Relaxed structures: P-6m2 TaN(10-11) on P-421m BaSe3(100)

8 cells of TaN(10-11) on 3 of BaSe3(100), with [11-2-3] along [001]; the film is strained by +2.9% and +0.1% in the plane and −0.6% along its normal. The learned potential PET-MAD placed the film on the substrate, for up to three pairs of terminations. DFT then relaxed up to 6 Å on each side of the interface, with the rest of the substrate held and the rest of the film rigid, and the same atoms of each slab alone.

The interface (21 Ba, 56 N, 63 Se and 56 Ta atoms), relaxed in r2SCAN+rVV10:
196
Lattice="4.2286 0 0 0 21.9226 0 0 0 53.76" pbc="T T F"
Se 2.107 2.006 7.458
Se 2.107 9.313 7.458
Se 2.107 16.621 7.458
Se 0.778 3.45 8.757
Se 0.778 10.758 8.757
Se 0.778 18.066 8.757
Ba 0.023 0.088 9.16
Ba 0.023 7.395 9.16
Ba 0.023 14.703 9.16
Se 2.08 4.957 10.153
Se 2.08 12.264 10.153
Se 2.08 19.572 10.153
Se 2.173 1.46 11.239
Se 2.173 8.767 11.239
Se 2.173 16.075 11.239
Se 3.495 0.042 12.635
Ba 0.017 3.712 12.554
Se 3.495 7.349 12.635
Ba 0.017 11.02 12.554
Se 3.495 14.657 12.635
Ba 0.017 18.327 12.554
Se 2.172 5.91 13.98
Se 2.172 13.218 13.98
Se 2.172 20.525 13.98
Se 2.056 2.256 14.839
Se 2.056 9.564 14.839
Se 2.056 16.871 14.839
Ba 0 0 16.236
Se 0.724 3.654 16.236
Ba 0 7.308 16.236
Se 0.724 10.961 16.236
Ba 0 14.615 16.236
Se 0.724 18.269 16.236
Se 2.056 5.051 17.634
Se 2.056 12.359 17.634
Se 2.056 19.666 17.634
Se 2.172 1.397 18.492
Se 2.172 8.705 18.492
Se 2.172 16.012 18.492
Se 3.504 0 19.89
Ba 0 3.654 19.89
Se 3.504 7.308 19.89
Ba 0 10.961 19.89
Se 3.504 14.615 19.89
Ba 0 18.269 19.89
Se 2.172 5.91 21.287
Se 2.172 13.218 21.287
Se 2.172 20.525 21.287
Se 2.056 2.256 22.146
Se 2.056 9.564 22.146
Se 2.056 16.871 22.146
Ba 0 0 23.544
Se 0.724 3.654 23.544
Ba 0 7.308 23.544
Se 0.724 10.961 23.544
Ba 0 14.615 23.544
Se 0.724 18.269 23.544
Se 2.056 5.051 24.941
Se 2.056 12.359 24.941
Se 2.056 19.666 24.941
Se 2.172 1.397 25.8
Se 2.172 8.705 25.8
Se 2.172 16.012 25.8
Se 3.906 7.568 26.807
Ba 4.17 3.709 27.007
Se 3.488 14.596 27.171
Se 3.498 0.09 27.267
Ba 4.222 10.97 27.365
Ba 4.173 18.293 27.399
Se 2.208 13.261 28.693
Se 2.041 5.556 28.828
Se 2.167 20.825 28.854
Se 2 3.254 29.437
Se 2.063 9.63 29.447
Se 2.048 17.222 29.576
Ba 4.165 7.605 30.442
Ba 4.073 0.99 30.507
Ba 4.209 15.131 30.553
Se 3.297 5.204 32.612
Se 3.988 17.96 32.624
Se 0.909 10.013 32.712
Se 2.167 13.219 32.653
Se 1.196 20.947 32.675
Se 1.952 2.169 32.755
Ta 1.918 0.479 34.709
Ta 2.973 3.279 34.733
Ta 1.906 11.446 34.713
Ta 0.822 19.611 34.731
Ta 4.014 5.973 34.782
Ta 0.831 8.737 34.802
Ta 2.943 14.187 34.779
Ta 3.986 16.939 34.785
N 4.022 1.282 35.156
N 0.872 4.046 35.187
N 1.883 6.779 35.191
N 2.962 9.512 35.206
N 4.032 12.233 35.166
N 0.822 14.984 35.171
N 1.898 17.716 35.223
N 2.994 20.429 35.182
Ta 0.799 2.475 36.634
Ta 0.787 13.431 36.649
Ta 3.971 21.65 36.631
Ta 1.85 5.225 36.666
Ta 2.895 7.96 36.666
Ta 3.959 10.704 36.653
Ta 1.832 16.169 36.665
Ta 2.897 18.911 36.665
N 1.855 0.515 36.952
N 2.91 3.254 36.956
N 3.96 6.001 37.002
N 0.794 8.755 36.995
N 1.85 11.482 36.953
N 2.901 14.204 36.979
N 3.953 16.96 37.013
N 0.8 19.702 36.972
Ta 2.864 1.706 38.542
Ta 1.807 20.894 38.547
Ta 3.922 4.444 38.556
Ta 0.746 7.19 38.567
Ta 1.804 9.935 38.559
Ta 2.859 12.669 38.555
Ta 3.915 15.407 38.563
Ta 0.745 18.151 38.564
N 0.743 2.492 38.865
N 1.798 5.234 38.878
N 2.855 7.977 38.879
N 3.912 10.718 38.873
N 0.739 13.452 38.872
N 1.795 16.191 38.879
N 2.856 18.937 38.88
N 3.915 21.677 38.866
Ta 0.704 0.941 40.445
Ta 1.761 3.681 40.445
Ta 2.818 6.421 40.445
Ta 3.875 9.162 40.445
Ta 0.704 11.902 40.445
Ta 1.761 14.642 40.445
Ta 2.818 17.383 40.445
Ta 3.875 20.123 40.445
N 2.813 1.725 40.761
N 3.87 4.466 40.761
N 0.699 7.206 40.761
N 1.756 9.947 40.761
N 2.813 12.687 40.761
N 3.87 15.427 40.761
N 0.699 18.168 40.761
N 1.756 20.908 40.761
Ta 2.777 0.172 42.334
Ta 3.834 2.912 42.334
Ta 0.662 5.652 42.334
Ta 1.72 8.393 42.334
Ta 2.777 11.133 42.334
Ta 3.834 13.873 42.334
Ta 0.662 16.614 42.334
Ta 1.72 19.354 42.334
N 0.638 0.964 42.618
N 1.695 3.704 42.618
N 2.752 6.445 42.618
N 3.809 9.185 42.618
N 0.638 11.925 42.618
N 1.695 14.666 42.618
N 2.752 17.406 42.618
N 3.809 20.146 42.618
Ta 1.667 2.148 44.225
Ta 2.724 4.888 44.225
Ta 3.781 7.628 44.225
Ta 0.61 10.368 44.225
Ta 1.667 13.109 44.225
Ta 2.724 15.849 44.225
Ta 3.781 18.59 44.225
Ta 0.61 21.33 44.225
N 2.72 0.195 44.527
N 3.778 2.935 44.527
N 0.606 5.675 44.527
N 1.663 8.415 44.527
N 2.72 11.156 44.527
N 3.778 13.896 44.527
N 0.606 16.637 44.527
N 1.663 19.377 44.527
Ta 3.823 1.356 46.08
Ta 0.651 4.096 46.08
Ta 1.708 6.836 46.08
Ta 2.766 9.577 46.08
Ta 3.823 12.317 46.08
Ta 0.651 15.057 46.08
Ta 1.708 17.798 46.08
Ta 2.766 20.538 46.08
N 1.514 2.203 46.328
N 2.571 4.943 46.328
N 3.628 7.683 46.328
N 0.457 10.424 46.328
N 1.514 13.164 46.328
N 2.571 15.904 46.328
N 3.628 18.645 46.328
N 0.457 21.385 46.328

The strained slab of P-6m2 TaN(10-11) alone (56 N and 56 Ta atoms), relaxed in r2SCAN+rVV10:
112
Lattice="4.2286 0 0 0 21.9226 0 0 0 25.6" pbc="T T F"
Ta 1.867 0.512 7.023
Ta 2.924 3.252 7.023
Ta 3.981 5.993 7.023
Ta 0.81 8.733 7.023
Ta 1.866 11.473 7.023
Ta 2.924 14.214 7.023
Ta 3.981 16.954 7.023
Ta 0.809 19.694 7.023
N 4.025 1.295 7.347
N 0.854 4.035 7.346
N 1.911 6.775 7.346
N 2.968 9.516 7.347
N 4.025 12.256 7.346
N 0.854 14.996 7.347
N 1.911 17.737 7.346
N 2.968 20.477 7.346
Ta 0.773 2.491 8.862
Ta 1.831 5.232 8.862
Ta 2.888 7.972 8.862
Ta 3.945 10.712 8.862
Ta 0.773 13.453 8.862
Ta 1.831 16.193 8.862
Ta 2.888 18.933 8.862
Ta 3.945 21.674 8.862
N 1.835 0.531 9.154
N 2.892 3.272 9.155
N 3.95 6.012 9.155
N 0.778 8.752 9.155
N 1.835 11.493 9.155
N 2.892 14.233 9.155
N 3.949 16.973 9.155
N 0.778 19.713 9.155
Ta 2.844 1.724 10.761
Ta 3.901 4.464 10.761
Ta 0.729 7.205 10.761
Ta 1.786 9.945 10.761
Ta 2.844 12.685 10.761
Ta 3.901 15.426 10.761
Ta 0.729 18.166 10.761
Ta 1.786 20.906 10.761
N 0.725 2.509 11.072
N 1.782 5.249 11.072
N 2.839 7.99 11.072
N 3.896 10.73 11.072
N 0.725 13.47 11.072
N 1.782 16.211 11.072
N 2.839 18.951 11.072
N 3.896 21.691 11.072
Ta 0.688 0.955 12.647
Ta 1.745 3.695 12.647
Ta 2.803 6.436 12.647
Ta 3.86 9.176 12.647
Ta 0.688 11.916 12.647
Ta 1.745 14.657 12.647
Ta 2.803 17.397 12.647
Ta 3.86 20.137 12.647
N 2.797 1.74 12.963
N 3.855 4.48 12.963
N 0.683 7.221 12.963
N 1.74 9.961 12.963
N 2.797 12.701 12.963
N 3.855 15.441 12.963
N 0.683 18.182 12.963
N 1.74 20.922 12.963
Ta 2.761 0.186 14.536
Ta 3.818 2.926 14.536
Ta 0.647 5.667 14.536
Ta 1.704 8.407 14.536
Ta 2.761 11.147 14.536
Ta 3.818 13.888 14.536
Ta 0.647 16.628 14.536
Ta 1.704 19.368 14.536
N 0.622 0.978 14.82
N 1.679 3.719 14.82
N 2.736 6.459 14.82
N 3.794 9.199 14.82
N 0.622 11.94 14.82
N 1.679 14.68 14.82
N 2.736 17.42 14.82
N 3.794 20.161 14.82
Ta 1.651 2.162 16.427
Ta 2.708 4.902 16.427
Ta 3.766 7.643 16.427
Ta 0.594 10.383 16.427
Ta 1.651 13.123 16.427
Ta 2.708 15.863 16.427
Ta 3.766 18.604 16.427
Ta 0.594 21.344 16.427
N 2.705 0.209 16.729
N 3.762 2.949 16.729
N 0.591 5.689 16.729
N 1.648 8.43 16.729
N 2.705 11.17 16.729
N 3.762 13.911 16.729
N 0.591 16.651 16.729
N 1.648 19.391 16.729
Ta 3.807 1.37 18.282
Ta 0.636 4.11 18.282
Ta 1.693 6.851 18.282
Ta 2.75 9.591 18.282
Ta 3.807 12.331 18.282
Ta 0.636 15.072 18.282
Ta 1.693 17.812 18.282
Ta 2.75 20.552 18.282
N 1.498 2.217 18.53
N 2.555 4.957 18.53
N 3.612 7.698 18.53
N 0.441 10.438 18.53
N 1.498 13.178 18.53
N 2.555 15.919 18.53
N 3.612 18.659 18.53
N 0.441 21.399 18.53
